Relaxed structures: amorphous SiO2/HfO2 with an oxide layer of 75% In and 25% Zr

Each slab has the added oxide between SiO2 below and HfO2 above. Learned potentials melted, quenched and relaxed it. DFT then relaxed only its middle, for up to 12 steps.

A slab (Hf24In6O109Si24Zr2), relaxed in r2SCAN:
165
Lattice="10.5 0 0 0 10.5 0 0 0 29" pbc="T T F"
O 6.974 1.133 5.266
O 4.211 0.313 5.447
O 1.548 0.157 5.49
O 9.504 0.503 5.456
O 8.792 3.213 5.456
Si 8.408 1.641 5.855
O 10.424 8.464 5.984
Si 5.689 0.572 6.117
O 9.564 5.928 6.104
Si 0.152 10.073 6.149
Si 2.854 0.858 6.162
O 3.076 2.492 6.237
Si 8.686 4.574 6.401
O 7.142 5.053 6.383
O 6.045 9.573 6.611
Si 9.586 7.378 6.881
O 4.683 4.481 7
O 8.088 7.968 6.98
O 5.433 1.809 7.153
Si 4.251 2.934 7.299
Si 5.97 5.375 7.446
O 8.391 1.663 7.489
O 5.741 6.997 7.525
Si 6.633 8.383 7.524
O 2.651 0.529 7.772
O 0.504 2.255 7.827
O 0.215 10.229 7.785
O 9.149 4.119 7.895
Si 9.465 2.589 8.291
Si 1.196 0.878 8.406
O 10.138 7.206 8.414
O 3.826 2.789 8.839
O 6.43 4.784 8.882
O 6.766 9.087 8.966
O 9.676 2.627 9.931
O 1.181 1.021 10.027
Si 10.218 7.152 9.993
O 1.811 3.561 10.21
Si 3.416 3.221 10.312
Si 6.135 4.438 10.428
O 0.833 6.04 10.405
O 0.268 8.611 10.449
Si 6.372 9.472 10.493
Si 0.663 2.47 10.63
O 6.189 0.567 10.714
O 4.519 4.399 10.715
O 8.828 6.79 10.728
O 6.859 3.023 10.772
O 4.989 8.773 11.005
O 6.749 5.507 11.449
O 3.17 6.906 11.353
O 7.661 9.059 11.401
O 3.593 2.147 11.468
Si 6.982 1.661 11.624
Si 1.727 6.262 11.723
O 2.388 9.386 11.791
Si 3.691 8.363 11.899
O 8.434 0.998 11.983
Si 8.143 6.102 12.039
Si 0.821 8.873 11.954
O 0.609 2.551 12.274
Si 8.439 9.945 12.533
O 1.863 4.948 12.637
O 0.966 7.384 12.632
O 10.049 9.631 12.667
O 9.231 5.159 12.76
O 6.404 1.934 13.127
In 4.488 2.851 13.133
Si 1.195 3.662 13.344
O 7.679 6.926 13.385
O 4.145 8.146 13.457
O 4.228 0.813 13.849
O 7.446 9.811 13.838
O 2.521 3.031 14.112
O 1.685 9.385 14.324
O 4.997 4.345 14.445
In 6.205 7.922 14.379
In 2.367 0.865 14.532
O 0.181 3.921 14.555
Hf 9.273 5.662 14.779
Zr 6.027 0.649 14.913
O 9.923 7.682 14.868
O 8.367 3.675 15.222
Si 0.257 9.013 15.246
Hf 3.181 8.147 15.437
O 9.975 10.418 15.366
O 5.197 9.483 15.526
Zr 9.637 2.064 15.599
O 4.848 6.991 15.722
In 3.418 4.4 15.812
O 2.366 6.239 15.936
O 1.21 1.677 15.984
O 5.067 2.073 16.046
In 6.499 4.054 15.984
O 7.61 6.058 15.967
O 7.809 1.23 16.129
O 1.295 8.529 16.468
O 10.139 5.685 16.728
O 5.013 4.891 17.24
O 3.455 8.353 17.503
O 9.793 2.472 17.636
O 2.918 3.245 17.602
Hf 1.198 6.677 17.645
Hf 4.835 6.813 17.729
Hf 8.423 6.591 17.753
O 6.629 3 17.907
O 6.649 7.725 17.931
In 1.511 1.592 18.017
O 9.958 7.826 17.959
Hf 4.819 2.048 18.09
Hf 7.895 1.549 18.198
O 3.397 0.554 18.398
O 6.09 0.499 18.66
O 3.173 6.052 18.678
O 8.472 10.195 18.818
O 0.904 5.162 19.028
O 8.453 5.155 18.999
O 1.03 10.38 19.037
Hf 2.926 9.288 19.259
Hf 9.857 3.858 19.358
Hf 2.797 4.246 19.424
Hf 10.042 9.133 19.429
Hf 6.673 9.163 19.379
O 1.367 7.969 19.715
O 4.768 8.299 19.748
O 1.251 2.775 19.805
O 4.424 2.977 19.803
O 8.486 2.458 19.899
O 8.261 7.948 19.909
O 2.988 3.973 21.49
O 6.499 3.971 21.493
O 9.995 3.973 21.493
O 2.991 9.22 21.485
O 6.499 9.22 21.487
O 9.994 9.221 21.486
O 2.99 1.444 21.685
O 6.496 1.443 21.682
O 9.992 1.444 21.687
O 2.994 6.693 21.685
O 6.492 6.691 21.681
O 9.991 6.692 21.686
Hf 1.241 2.56 21.976
Hf 4.742 2.557 21.969
Hf 8.244 2.561 21.974
Hf 1.241 7.807 21.967
Hf 4.744 7.807 21.97
Hf 8.243 7.809 21.968
Hf 2.991 5.221 23.077
Hf 6.492 5.223 23.076
Hf 9.991 5.222 23.079
Hf 2.991 10.468 23.072
Hf 6.494 10.472 23.072
Hf 9.992 10.469 23.073
O 4.739 3.926 23.441
O 1.245 9.172 23.442
O 4.743 9.175 23.44
O 8.245 9.175 23.443
O 1.241 1.115 23.503
O 4.743 1.116 23.494
O 8.242 1.118 23.501
O 1.244 3.925 23.453
O 8.247 3.927 23.451
O 1.241 6.368 23.5
O 4.744 6.369 23.503
O 8.238 6.37 23.5

A slab (Hf24In6O109Si24Zr2), relaxed in r2SCAN:
165
Lattice="10.5 0 0 0 10.5 0 0 0 29" pbc="T T F"
O 3.003 5.303 5.229
O 2.218 7.992 5.262
O 0.328 6.162 5.462
O 0.389 10.054 5.499
O 3.007 0.001 5.792
O 3.948 2.685 5.783
Si 1.937 6.441 5.767
O 8.006 0.011 5.92
O 5.602 4.932 6.009
O 9.13 8.247 5.988
Si 1.809 9.397 6.024
Si 4.059 4.326 6.075
O 8.254 5.712 6.227
Si 9.542 6.713 6.34
Si 9.46 9.825 6.283
Si 3.913 1.186 6.501
O 5.473 0.71 6.657
Si 6.841 5.403 7.006
Si 6.946 0.243 7.163
O 2.064 6.485 7.392
O 3.537 4.511 7.556
O 1.465 8.93 7.587
O 6.519 6.773 7.83
O 9.767 10.467 7.773
O 3.166 1.264 7.947
O 10.076 6.903 7.867
O 6.835 9.361 8.033
O 7.665 1.368 8.115
O 7.048 4.171 8.062
Si 1.074 7.456 8.227
Si 9.141 1.09 8.789
Si 6.793 7.977 8.889
O 10.055 2.446 9.025
Si 3.345 4.129 9.09
O 1.884 3.501 9.274
Si 3.704 1.359 9.503
O 4.412 2.896 9.503
Si 6.926 3.875 9.646
O 4.527 10.466 9.747
O 1.032 7.331 9.811
O 8.098 7.63 9.788
O 3.485 5.512 9.893
Si 0.456 3.343 10.028
O 5.648 8.147 10.001
O 9.024 0.216 10.118
O 10.45 4.875 10.257
O 7.716 2.835 10.413
O 6.179 5.072 10.422
Si 4.554 9.118 10.67
O 2.735 1.346 10.787
O 3.285 8.1 10.758
Si 0.47 6.268 10.912
Si 3.26 6.51 11.147
Si 8.303 7.606 11.405
O 0.704 2.696 11.5
O 9.707 6.862 11.699
Si 9.173 10.424 11.668
O 1.819 6.133 11.838
Si 6.006 5.608 11.969
O 8.278 9.097 12.006
Si 2.158 2.174 12.084
O 0.187 10.223 12.13
O 4.504 6.217 12.155
O 7.142 6.763 12.17
O 4.887 9.523 12.195
O 8.51 1.174 12.461
O 3.102 3.442 12.483
O 6.27 4.51 13.111
O 2.05 1.256 13.397
Si 4.472 9.479 13.755
Si 8.796 1.797 13.882
O 0.097 8.276 13.949
Zr 1.028 10.034 13.927
O 9.252 3.368 14.135
O 2.914 9.009 14.05
O 4.771 0.435 14.366
In 3.422 3.942 14.395
In 7.793 4.875 14.39
O 10.043 1.011 14.62
O 5.213 8.255 14.567
O 7.48 1.629 14.785
O 8.403 6.722 15.079
O 4.272 5.609 15.33
In 3.261 7.418 15.561
Hf 5.824 1.418 15.687
Hf 10.116 7.791 15.715
In 0.089 2.638 15.806
O 4.741 3.08 15.834
O 1.826 3.665 15.765
In 6.841 8.059 15.771
O 1.339 6.685 16.013
O 0.861 9.541 16.133
O 7.142 4.447 16.302
O 8.538 9.155 16.287
O 5.977 10.08 16.641
Hf 5.077 4.715 17.13
O 9.938 3.958 17.32
In 1.371 5.027 17.387
O 6.394 6.752 17.388
O 3.672 8.39 17.39
O 10.116 1.257 17.548
O 6.854 1.701 17.591
O 9.752 6.613 17.605
O 3.33 5.693 17.799
Zr 8.108 10.444 17.846
O 3.006 0.61 17.89
Hf 8.267 5.095 17.87
Hf 1.074 10.204 17.995
Hf 4.744 9.941 18.265
O 4.512 3.205 18.511
O 6.452 4.574 18.691
O 9.727 9.374 18.666
O 6.854 9.26 18.837
O 1.475 3.372 18.876
O 1.536 8.588 19.058
Hf 10.113 2.463 19.227
Hf 3.133 7.228 19.153
Hf 3.04 2.137 19.27
Hf 6.581 2.637 19.323
Hf 6.365 7.372 19.344
Hf 10.214 7.536 19.319
O 8.499 3.647 19.384
O 4.883 0.992 19.744
O 8.319 1.115 19.69
O 1.273 6.187 19.675
O 8.276 6.504 19.675
O 4.623 8.612 19.687
O 1.188 0.977 19.758
O 4.799 6.169 19.832
O 3.045 2.168 21.413
O 6.542 2.169 21.41
O 10.043 2.17 21.41
O 3.045 7.416 21.397
O 6.549 7.419 21.396
O 10.052 7.416 21.394
O 3.048 4.886 21.596
O 6.547 4.889 21.589
O 10.047 4.888 21.594
O 3.047 10.141 21.601
O 6.545 10.143 21.605
O 10.048 10.142 21.598
Hf 1.297 0.757 21.892
Hf 4.796 0.758 21.897
Hf 8.297 0.758 21.894
Hf 1.298 6.003 21.877
Hf 4.797 6.005 21.875
Hf 8.297 6.007 21.875
Hf 3.047 3.421 22.995
Hf 6.546 3.424 22.99
Hf 10.045 3.422 22.992
Hf 3.046 8.665 22.985
Hf 6.547 8.667 22.986
Hf 10.049 8.665 22.982
O 4.8 7.373 23.348
O 8.3 7.374 23.348
O 1.292 2.123 23.367
O 4.798 2.126 23.37
O 8.294 2.128 23.366
O 1.297 4.566 23.41
O 4.798 4.57 23.411
O 8.294 4.572 23.409
O 1.297 7.367 23.352
O 1.297 9.81 23.414
O 4.793 9.813 23.419
O 8.3 9.814 23.415

A slab (Hf24In6O109Si24Zr2), relaxed in r2SCAN:
165
Lattice="10.5 0 0 0 10.5 0 0 0 29" pbc="T T F"
O 5.545 3.432 5.348
O 0.218 3.483 5.343
O 7.656 1.917 5.417
O 2.867 2.865 5.381
O 0.972 0.906 5.479
O 0.403 8.743 5.536
O 8.999 10.304 5.536
O 10.279 6.094 5.654
O 8.203 4.44 5.752
Si 1.363 2.436 5.87
Si 7.058 3.302 5.965
Si 9.795 4.607 6.104
O 2.228 7.192 6.066
Si 0.024 10.211 6.058
Si 4.264 2.882 6.227
Si 7.805 0.562 6.281
Si 0.621 7.326 6.277
O 6.435 10.212 6.277
O 4.045 9.175 6.527
O 4.459 1.349 6.756
Si 3.308 7.849 7.075
Si 5.028 10.358 7.059
O 4.31 6.599 7.365
O 1.403 2.57 7.491
O 6.815 3.069 7.535
O 4.238 3.925 7.485
O 10.083 4.404 7.715
O 0.079 10.281 7.695
O 8.265 0.832 7.826
O 2.075 5.135 7.896
O 0.199 7.421 7.861
Si 3.682 5.298 8.118
Si 1.043 3.939 8.291
O 2.537 8.238 8.464
O 5.268 10.115 8.639
Si 9.358 0.05 8.747
Si 6.894 3.383 9.097
Si 1.167 7.776 9.155
O 8.652 9.191 9.247
O 8.372 2.989 9.6
O 6.751 4.917 9.573
O 5.687 2.494 9.699
O 4.048 5.59 9.68
O 0.534 3.424 9.811
O 9.948 0.972 9.926
O 1.876 6.679 10.139
O 0.598 8.842 10.235
Si 5.176 9.622 10.191
Si 9.732 2.53 10.306
O 4.21 8.32 10.358
Si 3.5 6.865 10.553
O 8.085 6.92 10.551
Si 8.066 8.537 10.61
O 6.607 9.17 10.796
O 4.742 0.438 11.048
Si 7.096 5.688 10.97
Si 5.109 2.027 11.137
O 3.718 2.78 11.516
O 5.808 6.273 11.695
Si 0.179 8.723 11.832
O 9.057 8.972 11.836
O 9.234 2.442 11.899
O 7.819 4.617 12.006
O 6.383 2.367 12.129
O 3.288 6.747 12.176
O 0.539 7.202 12.296
O 1.78 4.665 12.417
Si 7.805 3.085 12.536
Si 1.802 6.269 12.738
Si 2.964 3.537 12.786
O 0.735 9.904 12.799
O 4.121 4.264 13.598
In 5.157 5.976 13.608
O 2.201 2.394 13.669
In 9.192 0.68 13.854
O 4.156 9.905 13.901
O 7.375 10.239 13.896
In 2.275 0.231 13.956
O 8.037 2.619 14.081
O 1.935 6.624 14.309
O 6.468 4.808 14.911
O 5.625 7.576 14.855
Zr 5.779 9.716 14.933
O 0.248 1.135 15.006
In 6.63 2.788 15.586
Zr 1.573 2.551 15.848
O 8.613 7.865 15.8
O 2.717 0.899 15.918
O 0.166 4.306 15.917
In 7.14 6.476 15.871
O 5.523 1.034 15.959
O 2.811 4.253 15.99
Hf 1.501 5.761 15.981
O 8.207 2.469 17.23
O 5.437 9.345 17.321
O 5.706 3.316 17.395
O 0.392 6.638 17.429
Hf 3.994 0.653 17.507
O 2.917 6.275 17.459
O 8.093 9.866 17.527
O 0.44 2.35 17.617
O 8.277 5.93 17.594
O 5.513 6.206 17.584
Hf 9.26 8.038 17.635
O 2.921 9.402 17.577
O 0.101 9.683 17.645
O 3.161 2.565 17.736
In 9.437 4.194 17.74
Hf 4.048 4.454 17.81
Hf 9.369 0.86 18.02
Hf 4.137 7.849 18.048
Hf 6.719 9.696 19.026
Hf 6.707 2.667 19.088
O 7.792 7.888 19.106
Hf 1.479 9.554 19.129
O 5.339 0.89 19.232
Hf 1.674 2.555 19.228
Hf 6.85 6.014 19.168
Hf 1.409 6.217 19.191
O 2.625 0.749 19.262
O 2.615 4.462 19.256
O 7.89 0.978 19.421
O 7.868 4.246 19.38
O 0.136 4.442 19.479
O 2.652 7.825 19.49
O 0.101 0.893 19.644
O 5.29 4.42 19.59
O 0.066 7.875 19.616
O 5.337 7.982 19.62
O 6.457 2.65 21.241
O 1.208 2.651 21.242
O 1.21 6.151 21.244
O 6.46 6.152 21.243
O 1.21 9.65 21.242
O 6.46 9.65 21.243
O 3.931 2.648 21.437
O 9.181 2.648 21.436
O 3.93 6.147 21.438
O 9.182 6.147 21.438
O 3.932 9.646 21.438
O 9.181 9.647 21.438
Hf 5.044 0.897 21.725
Hf 10.295 0.898 21.725
Hf 5.045 4.397 21.726
Hf 10.296 4.397 21.726
Hf 5.046 7.897 21.727
Hf 10.295 7.898 21.726
Hf 2.459 2.646 22.826
Hf 7.708 2.646 22.826
Hf 2.459 6.146 22.828
Hf 7.71 6.146 22.828
Hf 2.46 9.644 22.828
Hf 7.709 9.645 22.826
O 1.163 0.9 23.199
O 3.605 0.896 23.248
O 6.413 0.901 23.199
O 8.855 0.895 23.249
O 1.163 4.4 23.2
O 6.414 4.4 23.198
O 1.163 7.901 23.202
O 6.412 7.9 23.201
O 8.854 7.895 23.25
O 3.605 4.396 23.252
O 8.855 4.396 23.25
O 3.604 7.894 23.251

A slab (Hf24In6O109Si24Zr2), relaxed in r2SCAN:
165
Lattice="10.5 0 0 0 10.5 0 0 0 29" pbc="T T F"
O 1.528 5.65 5.229
O 10.086 7.745 5.328
O 2.357 2.89 5.43
O 7.409 8.107 5.416
O 4.692 8.739 5.369
O 2.846 0.21 5.477
O 0.362 1.265 5.504
O 2.122 8.178 5.848
O 3.949 4.829 5.853
Si 0.961 7.053 5.91
O 8.904 10.155 5.898
Si 1.901 1.433 5.992
Si 2.369 4.428 5.983
Si 8.849 8.543 6.049
O 8.444 2.309 6.129
O 6.804 4.389 6.142
Si 3.306 9.261 6.076
Si 5.981 8.136 6.18
Si 9.491 1.085 6.349
Si 5.364 5.053 6.623
O 5.612 6.641 6.663
Si 8.04 3.655 6.953
O 9.398 4.539 7.205
O 1.598 4.3 7.439
O 0.579 6.617 7.427
O 6.166 9.104 7.487
O 1.927 1.31 7.625
O 8.875 8.168 7.623
O 3.611 9.394 7.675
O 9.86 1.13 7.936
Si 0.256 5.11 7.943
O 5.057 4.369 8.054
O 7.438 3.297 8.43
Si 4.966 9.235 8.566
Si 0.757 1.27 8.741
Si 6.092 3.784 9.163
Si 8.8 8.21 9.227
O 4.975 0.137 9.408
O 0.294 5.259 9.531
O 8.055 9.62 9.591
O 0.638 2.54 9.748
O 5.173 8.122 9.713
O 0.894 0.035 9.77
O 10.278 8.241 9.881
O 3.09 2.004 10.016
O 5.545 2.584 10.022
O 8.089 6.957 10.014
O 6.442 4.991 10.139
Si 4.551 1.373 10.362
Si 1.868 2.673 10.806
O 2.307 6.785 10.845
Si 0.295 9.46 10.814
Si 1.189 5.597 10.857
Si 7.189 6.059 11.017
Si 7.927 10.216 11.099
O 2.018 4.222 11.205
Si 5.465 8.339 11.318
O 7.784 1.298 11.385
O 6.622 9.434 11.692
O 9.473 9.943 11.71
O 6.117 6.945 11.821
O 1.464 9.071 11.82
O 4.566 1 11.91
O 0.117 5.983 11.964
O 4.035 8.534 12.015
Si 2.535 7.871 12.064
O 1.657 1.826 12.198
O 7.832 5.179 12.316
O 5.409 4.036 12.963
In 8.723 1.834 13.062
In 4.521 2.255 13.46
O 10.393 3.122 13.531
Si 6.749 4.633 13.547
In 9.734 5.148 13.49
O 2.295 7.247 13.503
Si 1.27 2.192 13.734
O 7.686 3.385 14.157
O 2.61 2.848 14.421
O 0.74 0.92 14.578
O 8.278 0.734 14.734
O 6.83 5.781 14.669
O 5.485 1.274 14.944
O 9.526 6.306 15.06
O 4.242 5.521 15.217
In 3.141 7.244 15.311
Hf 6.951 2.126 15.793
Zr 9.869 0.424 15.976
O 1.725 5.517 16.137
O 5.674 3.704 16.232
In 3.185 4.006 16.207
O 1.601 8.334 16.281
Hf 5.853 5.912 16.377
Zr 0.225 6.694 16.482
O 4.811 7.791 16.519
O 9.105 2.21 16.631
O 9.275 9.062 16.572
O 0.428 0.265 17.829
O 6.783 2.033 17.878
O 3.566 2.615 17.854
O 4.26 5.241 17.855
O 10.003 5.253 17.852
O 6.966 7.332 17.857
O 7.006 4.798 18.032
O 3.537 10.205 18.049
Hf 1.769 9.141 18.126
O 6.837 9.89 18.13
In 8.774 3.561 18.198
Hf 5.321 3.435 18.377
Hf 5.076 8.709 18.361
Hf 8.475 8.671 18.352
O 0.183 7.754 18.492
O 3.07 7.737 18.767
Hf 6.948 0.815 19.583
Hf 3.415 1.106 19.559
O 8.825 2.001 19.578
Hf 3.591 6.027 19.607
Hf 6.985 6.1 19.63
Hf 0.093 1.009 19.706
Hf 10.332 6.084 19.665
O 1.684 2.113 19.799
O 5.307 7.273 19.794
O 5.218 2.03 19.863
O 8.612 7.279 19.866
O 1.717 5.289 19.972
O 8.74 9.997 19.956
O 5.273 4.708 20.104
O 8.744 4.755 20.1
O 1.664 9.996 20.062
O 5.216 10.02 20.082
O 3.475 0.676 21.74
O 6.978 0.678 21.739
O 10.474 0.677 21.738
O 3.476 5.926 21.735
O 6.976 5.928 21.737
O 10.478 5.925 21.737
O 3.478 3.399 21.934
O 6.978 3.401 21.933
O 10.48 3.4 21.933
O 3.478 8.649 21.935
O 6.978 8.651 21.934
O 10.482 8.651 21.935
Hf 1.729 4.514 22.221
Hf 5.228 4.515 22.221
Hf 8.729 4.514 22.22
Hf 1.731 9.764 22.225
Hf 5.229 9.765 22.224
Hf 8.73 9.764 22.222
Hf 3.479 1.929 23.324
Hf 6.979 1.929 23.322
Hf 10.479 1.928 23.322
Hf 3.478 7.177 23.322
Hf 6.977 7.178 23.321
Hf 10.48 7.178 23.321
O 1.726 0.636 23.694
O 5.228 0.636 23.694
O 8.729 0.632 23.694
O 5.229 3.076 23.748
O 8.729 3.074 23.745
O 1.73 5.886 23.691
O 5.227 5.885 23.692
O 8.727 5.882 23.692
O 5.228 8.326 23.75
O 8.729 8.322 23.745
O 1.729 3.077 23.751
O 1.729 8.326 23.753

A slab (Hf24In6O109Si24Zr2), relaxed in r2SCAN:
165
Lattice="10.5 0 0 0 10.5 0 0 0 29" pbc="T T F"
O 2.196 9.582 5.154
O 3.457 1.497 5.294
O 4.907 9.695 5.313
O 2.229 6.995 5.439
O 3.56 4.339 5.537
O 10.252 8.343 5.67
Si 3.481 10.419 5.725
Si 1.383 8.343 5.873
O 7.583 8.795 5.924
Si 3.714 2.834 6.223
Si 2.72 5.62 6.203
O 10.402 2.577 6.434
Si 6.082 9.27 6.389
O 9.355 0.16 6.51
O 1.267 4.969 6.524
Si 9.071 9.065 6.58
O 5.261 2.635 6.744
O 6.335 0.138 7.205
Si 0.986 3.529 7.198
Si 9.438 1.567 7.29
O 2.467 2.821 7.32
O 5.471 8.047 7.253
O 7.912 2.169 7.443
O 3.667 6.087 7.45
O 3.37 10.364 7.365
O 1.453 8.596 7.479
Si 6.341 1.71 7.56
O 9.073 8.654 8.169
Si 4.519 7.212 8.262
Si 2.511 9.425 8.383
O 0.241 3.894 8.571
O 10.253 1.353 8.684
O 9.43 6.233 8.91
O 3.45 8.221 8.973
O 6.083 2.022 9.136
Si 8.874 7.62 9.392
O 5.016 6.283 9.531
O 1.747 10.308 9.506
O 7 4.501 9.638
Si 10.427 5.121 9.596
O 7.308 7.276 9.727
O 1.367 5.843 9.836
Si 0.656 0.961 9.958
Si 6.903 2.942 10.204
Si 6.526 5.945 10.214
O 1.463 2.273 10.507
O 8.223 2.19 10.748
O 9.602 8.131 10.731
O 9.565 4.585 10.811
In 3.095 5.831 10.773
O 10.172 0.528 11.169
O 6 3.129 11.494
O 3.445 3.589 11.521
O 6.242 5.955 11.781
Si 1.925 2.983 11.881
Si 9.042 1.433 11.96
Si 10.214 7.987 12.216
O 1.277 8.508 12.246
Si 4.764 3.136 12.477
O 3.404 6.547 12.548
O 1.17 4.24 12.569
O 8.049 0.476 12.797
In 9.356 4.584 12.814
O 10.331 6.497 12.839
O 9.724 2.469 13.008
O 4.574 1.72 13.128
O 1.964 1.971 13.115
O 9.404 8.836 13.277
Si 6.156 5.486 13.362
O 5.016 4.329 13.532
In 1.778 6.057 13.644
Si 1.847 9.002 13.686
O 7.595 4.946 13.793
O 3.43 9.334 13.864
Si 8.295 9.821 13.925
O 6.937 8.965 14.057
O 1.133 10.365 14.161
O 5.72 6.679 14.338
Hf 3.303 0.855 14.365
Zr 0.802 2.921 14.739
O 1.732 7.858 14.872
O 9.823 4.33 15.01
Si 6.611 7.792 15.135
O 1.892 4.77 15.219
O 8.804 10.288 15.372
O 4.809 0.246 15.513
O 2.615 2.322 15.559
O 7.963 7.149 15.743
Hf 3.563 8.78 16.126
In 0.222 10.023 16.097
O 0.094 1.696 16.216
O 5.577 8.396 16.214
Zr 8.827 5.45 16.364
O 2.355 10.405 16.425
O 6.974 1.868 17.012
Hf 2.086 5.402 17.102
Hf 5.789 0.173 17.2
O 0.105 6.283 17.18
O 7.071 4.854 17.318
O 2.93 7.321 17.365
In 8.949 2.023 17.478
In 5.656 3.419 17.489
Hf 2.514 1.817 17.578
O 3.776 4.349 17.66
O 1.308 3.539 17.757
O 4.486 1.705 17.901
O 9.244 4.058 17.979
O 0.23 9.055 17.963
O 4.243 9.536 17.973
O 7.311 9.737 18.052
Hf 0.343 7.258 19.034
O 1.872 0.776 19.078
O 9.509 0.943 19.082
O 7.463 6.776 19.065
O 1.765 5.732 19.2
Hf 3.813 8.201 19.365
Hf 7.792 4.861 19.476
O 4.456 6.4 19.463
Hf 0.379 4.114 19.59
Hf 7.468 8.628 19.585
O 5.805 3.864 19.738
Hf 3.871 4.621 19.738
Hf 0.352 10.257 19.682
O 9.695 5.823 19.774
O 1.9 8.416 20.058
O 9.459 8.553 20.145
O 2.245 3.392 20.219
O 5.592 8.666 20.216
O 9.109 3.379 20.278
O 0.441 4.619 21.825
O 3.94 4.618 21.826
O 7.442 4.62 21.825
O 0.44 9.867 21.807
O 3.937 9.866 21.806
O 7.439 9.867 21.808
O 0.442 2.096 22.016
O 3.945 2.094 22.015
O 7.444 2.096 22.017
O 0.441 7.341 22.008
O 3.942 7.341 22.009
O 7.441 7.341 22.008
Hf 2.194 3.21 22.311
Hf 5.693 3.21 22.312
Hf 9.192 3.212 22.311
Hf 2.192 8.459 22.291
Hf 5.692 8.458 22.291
Hf 9.192 8.457 22.291
Hf 0.443 0.621 23.394
Hf 3.943 0.62 23.394
Hf 7.444 0.621 23.396
Hf 0.441 5.877 23.404
Hf 3.941 5.878 23.405
Hf 7.441 5.878 23.406
O 2.193 1.771 23.831
O 5.695 1.77 23.833
O 9.193 1.77 23.833
O 2.19 4.586 23.78
O 5.691 4.586 23.78
O 9.19 4.586 23.78
O 2.191 7.027 23.825
O 5.691 7.028 23.826
O 9.191 7.027 23.826
O 2.193 9.833 23.759
O 5.69 9.832 23.758
O 9.195 9.83 23.759

A slab (Hf24In6O109Si24Zr2), relaxed in r2SCAN:
165
Lattice="10.5 0 0 0 10.5 0 0 0 29" pbc="T T F"
O 2.8 1.732 5.218
O 3.78 4.45 5.311
O 2.109 9.531 5.45
O 5.702 6.305 5.566
O 2.849 6.98 5.643
Si 3.501 2.99 6
Si 4.111 5.93 5.962
O 8.087 7.658 6.036
Si 2.239 0.499 6.148
O 0.204 7.961 6.348
Si 1.842 8.138 6.292
O 8.111 5.045 6.439
Si 7.133 6.383 6.438
O 4.866 2.257 6.49
O 0.777 1.049 6.575
O 9.102 10.183 6.553
Si 9.228 8.556 6.806
O 8.94 2.442 6.863
Si 9.775 1.052 7.162
O 2.535 3.349 7.264
O 3.264 0.193 7.429
Si 8.142 3.76 7.464
O 4.159 5.885 7.585
O 6.579 3.515 7.742
O 2.259 8.384 7.861
Si 5.511 2.351 7.964
O 6.653 6.576 7.98
O 4.837 8.443 7.994
Si 3.508 9.333 8.323
Si 5.133 6.892 8.429
O 8.918 8.432 8.396
O 6.283 1.079 8.61
O 9.939 0.973 8.782
Si 2.794 3.078 8.834
O 4.367 2.756 9.033
O 8.663 4.085 8.975
O 1.783 1.905 9.24
Si 0.569 1.095 9.909
O 2.427 4.257 9.94
Si 8.434 8.727 9.876
O 3.608 9.652 9.867
O 4.92 6.668 10.006
O 8.056 10.279 9.994
Si 6.911 0.906 10.139
Si 7.98 3.96 10.448
O 7.216 7.788 10.359
O 1.202 10.231 10.52
O 7.423 2.421 10.593
O 6.828 5.091 10.641
O 9.703 8.343 10.82
Si 6.276 6.599 10.915
Si 2.73 10.229 11.101
O 10.369 1.818 11.168
O 6.024 0.327 11.321
O 3.195 1.218 11.51
Si 2.248 4.612 11.506
O 8.884 4.178 11.795
O 1.556 6.05 11.816
O 1.149 3.704 12.348
O 3.682 4.581 12.289
Si 9.518 8.253 12.41
O 3.073 9.282 12.378
O 5.883 6.859 12.459
Si 0.396 2.259 12.619
In 4.785 0.933 12.722
O 8.525 6.99 12.749
O 5.674 2.966 12.945
O 8.865 9.674 12.859
In 10.113 5.508 12.988
In 2.341 7.578 13.102
O 0.293 7.814 13.284
O 1.338 1.292 13.481
In 7.691 3.121 13.469
Si 4.574 4.046 13.507
O 9.635 2.452 13.677
Zr 6.856 6.797 14.18
O 8.067 5.044 14.408
O 5.331 5.142 14.442
Si 8.552 9.859 14.424
O 7.452 0.53 14.589
O 3.611 3.243 14.582
O 4.64 0.806 14.763
O 2.573 6.638 14.868
O 0.108 5.058 14.975
O 8.137 8.401 15.052
In 0.42 1.358 15.311
O 5.589 7.881 15.308
O 9.892 10.052 15.32
Si 3.651 1.873 15.495
O 6.985 3.041 15.619
O 2.276 1.562 16.227
Zr 8.849 4.425 16.233
Hf 6.639 1.127 16.343
Hf 1.484 5.85 16.252
In 5.296 4.332 16.413
O 9.491 2.345 16.52
O 3.048 9.289 16.65
O 4.694 2.249 16.767
O 8.297 6.466 16.783
Hf 9.278 8.465 16.89
O 0.644 7.566 17.03
Hf 4.742 8.227 17.016
O 3.049 4.833 17.213
O 7.986 10.209 17.241
O 10.483 4.85 17.447
O 5.311 6.139 17.412
O 5.391 10.31 17.427
O 7.223 4.401 17.848
O 0.088 10.023 17.808
Hf 1.869 9.044 18.101
Hf 9.437 1.145 18.247
O 7.268 1.833 18.298
O 3.201 7.455 18.469
Hf 4.192 1.095 18.627
Hf 7.255 6.449 18.58
O 5.984 8.1 18.7
O 8.476 8.134 18.727
Hf 3.719 5.584 18.952
Hf 7.072 9.762 19.144
O 2.549 0.162 19.153
O 10.336 2.596 19.169
O 4.773 2.982 19.195
Hf 0.056 4.487 19.4
Hf 6.643 3.41 19.508
O 1.867 5.324 19.763
O 5.657 5.385 19.8
O 8.755 5.364 19.773
O 8.712 0.238 19.861
O 5.474 0.331 19.884
O 0.136 4.126 21.479
O 3.637 4.125 21.475
O 7.137 4.124 21.477
O 0.135 9.376 21.475
O 3.637 9.374 21.476
O 7.136 9.374 21.477
O 0.136 1.402 21.673
O 3.637 1.401 21.672
O 7.137 1.402 21.673
O 0.138 6.653 21.669
O 3.637 6.652 21.674
O 7.138 6.651 21.673
Hf 1.886 0.289 21.958
Hf 5.387 0.289 21.96
Hf 8.886 0.29 21.96
Hf 1.886 5.54 21.961
Hf 5.387 5.539 21.961
Hf 8.887 5.539 21.96
Hf 0.137 2.875 23.061
Hf 3.637 2.875 23.059
Hf 7.137 2.876 23.061
Hf 0.137 8.124 23.059
Hf 3.637 8.125 23.06
Hf 7.138 8.124 23.06
O 1.89 4.17 23.433
O 5.383 4.17 23.434
O 8.884 4.171 23.435
O 1.885 9.42 23.431
O 5.386 9.419 23.433
O 8.886 9.419 23.433
O 1.886 1.728 23.483
O 5.387 1.729 23.485
O 8.887 1.73 23.485
O 1.886 6.979 23.485
O 5.388 6.979 23.485
O 8.889 6.979 23.485
